Relaxed crystal structures

TiAs (P63/mmc), relaxed in r2SCAN:
{"group": "P6_3/mmc", "cell": {"a": 3.672, "c": 6.039}, "sites": [["Ti", "2a", 0, 0, 0], ["As", "2c", "1/3", "2/3", 0.25]]}

Ti2CBi2 (P63/mmc), relaxed in r2SCAN:
{"group": "P6_3/mmc", "cell": {"a": 3.258, "c": 22.724}, "sites": [["Ti", "4f", "1/3", "2/3", 0.0477], ["Bi", "4f", "1/3", "2/3", 0.6543], ["C", "2a", 0, 0, 0]]}

Ti2Pb2C (P63/mmc), relaxed in r2SCAN:
{"group": "P6_3/mmc", "cell": {"a": 3.222, "c": 21.023}, "sites": [["Ti", "4f", "1/3", "2/3", 0.0517], ["Pb", "4f", "1/3", "2/3", 0.6705], ["C", "2a", 0, 0, 0]]}

Ti2Cd3C (P63/mmc), relaxed in r2SCAN:
{"group": "P6_3/mmc", "cell": {"a": 3.111, "c": 24.194}, "sites": [["Ti", "4f", "1/3", "2/3", 0.0461], ["Cd", "4f", "1/3", "2/3", 0.6458], ["Cd", "2b", 0, 0, 0.25], ["C", "2a", 0, 0, 0]]}

Ti2HgCBi2 (P63/mmc), relaxed in r2SCAN:
{"group": "P6_3/mmc", "cell": {"a": 3.264, "c": 27.934}, "sites": [["Ti", "4f", "1/3", "2/3", 0.0388], ["Bi", "4f", "1/3", "2/3", 0.6253], ["Hg", "2b", 0, 0, 0.25], ["C", "2a", 0, 0, 0]]}

Ti2TlCBi2 (P63/mmc), relaxed in r2SCAN:
{"group": "P6_3/mmc", "cell": {"a": 3.298, "c": 27.143}, "sites": [["Ti", "4f", "1/3", "2/3", 0.0392], ["Bi", "4f", "1/3", "2/3", 0.6275], ["Tl", "2b", 0, 0, 0.25], ["C", "2a", 0, 0, 0]]}

Ti2Hg2C (P63/mmc), relaxed in r2SCAN:
{"group": "P6_3/mmc", "cell": {"a": 3.139, "c": 19.511}, "sites": [["Ti", "4f", "1/3", "2/3", 0.0564], ["Hg", "4f", "1/3", "2/3", 0.6768], ["C", "2a", 0, 0, 0]]}

Ti2Tl2C (P63/mmc), relaxed in r2SCAN:
{"group": "P6_3/mmc", "cell": {"a": 3.219, "c": 19.666}, "sites": [["Ti", "4f", "1/3", "2/3", 0.0544], ["Tl", "4f", "1/3", "2/3", 0.6765], ["C", "2a", 0, 0, 0]]}

TiSe (P63/mmc), relaxed in PBE:
{"group": "P6_3/mmc", "cell": {"a": 3.416, "c": 6.823}, "sites": [["Ti", "2a", 0, 0, 0], ["Se", "2c", "1/3", "2/3", 0.25]]}

BiTiS2 (P63/mmc), relaxed in r2SCAN:
{"group": "P6_3/mmc", "cell": {"a": 3.448, "c": 17.07}, "sites": [["Ti", "2a", 0, 0, 0], ["S", "4f", "1/3", "2/3", 0.0832], ["Bi", "2c", "1/3", "2/3", 0.25]]}

Ti2CSb2 (P63/mmc), relaxed in PBE:
{"group": "P6_3/mmc", "cell": {"a": 3.194, "c": 23.154}, "sites": [["Ti", "4f", "1/3", "2/3", 0.0483], ["Sb", "4f", "1/3", "2/3", 0.6491], ["C", "2a", 0, 0, 0]]}

TiSb (P63/mmc), relaxed in PBE:
{"group": "P6_3/mmc", "cell": {"a": 4.057, "c": 6.23}, "sites": [["Ti", "2a", 0, 0, 0], ["Sb", "2c", "1/3", "2/3", 0.25]]}

Ti2TlCBi2 (P63/mmc), relaxed in r2SCAN:
{"group": "P6_3/mmc", "cell": {"a": 3.292, "c": 27.715}, "sites": [["Ti", "4f", "1/3", "2/3", 0.0386], ["Bi", "4f", "1/3", "2/3", 0.6244], ["Tl", "2d", "1/3", "2/3", 0.75], ["C", "2a", 0, 0, 0]]}

Ti2PbCBi2 (P63/mmc), relaxed in r2SCAN:
{"group": "P6_3/mmc", "cell": {"a": 3.324, "c": 26.883}, "sites": [["Ti", "4f", "1/3", "2/3", 0.0391], ["Bi", "4f", "1/3", "2/3", 0.6267], ["Pb", "2d", "1/3", "2/3", 0.75], ["C", "2a", 0, 0, 0]]}

Ti2BBi2 (P63/mmc), relaxed in PBE:
{"group": "P6_3/mmc", "cell": {"a": 3.318, "c": 23.538}, "sites": [["Ti", "4f", "1/3", "2/3", 0.0491], ["Bi", "4f", "1/3", "2/3", 0.6537], ["B", "2a", 0, 0, 0]]}

NaTi2Cd2C (P63/mmc), relaxed in r2SCAN:
{"group": "P6_3/mmc", "cell": {"a": 3.115, "c": 25.381}, "sites": [["Ti", "4f", "1/3", "2/3", 0.044], ["Cd", "4f", "1/3", "2/3", 0.6398], ["Na", "2b", 0, 0, 0.25], ["C", "2a", 0, 0, 0]]}

Ti2Pb2C (P63/mmc), relaxed in PBE:
{"group": "P6_3/mmc", "cell": {"a": 3.23, "c": 21.654}, "sites": [["Ti", "4f", "1/3", "2/3", 0.0502], ["Pb", "4f", "1/3", "2/3", 0.6691], ["C", "2a", 0, 0, 0]]}
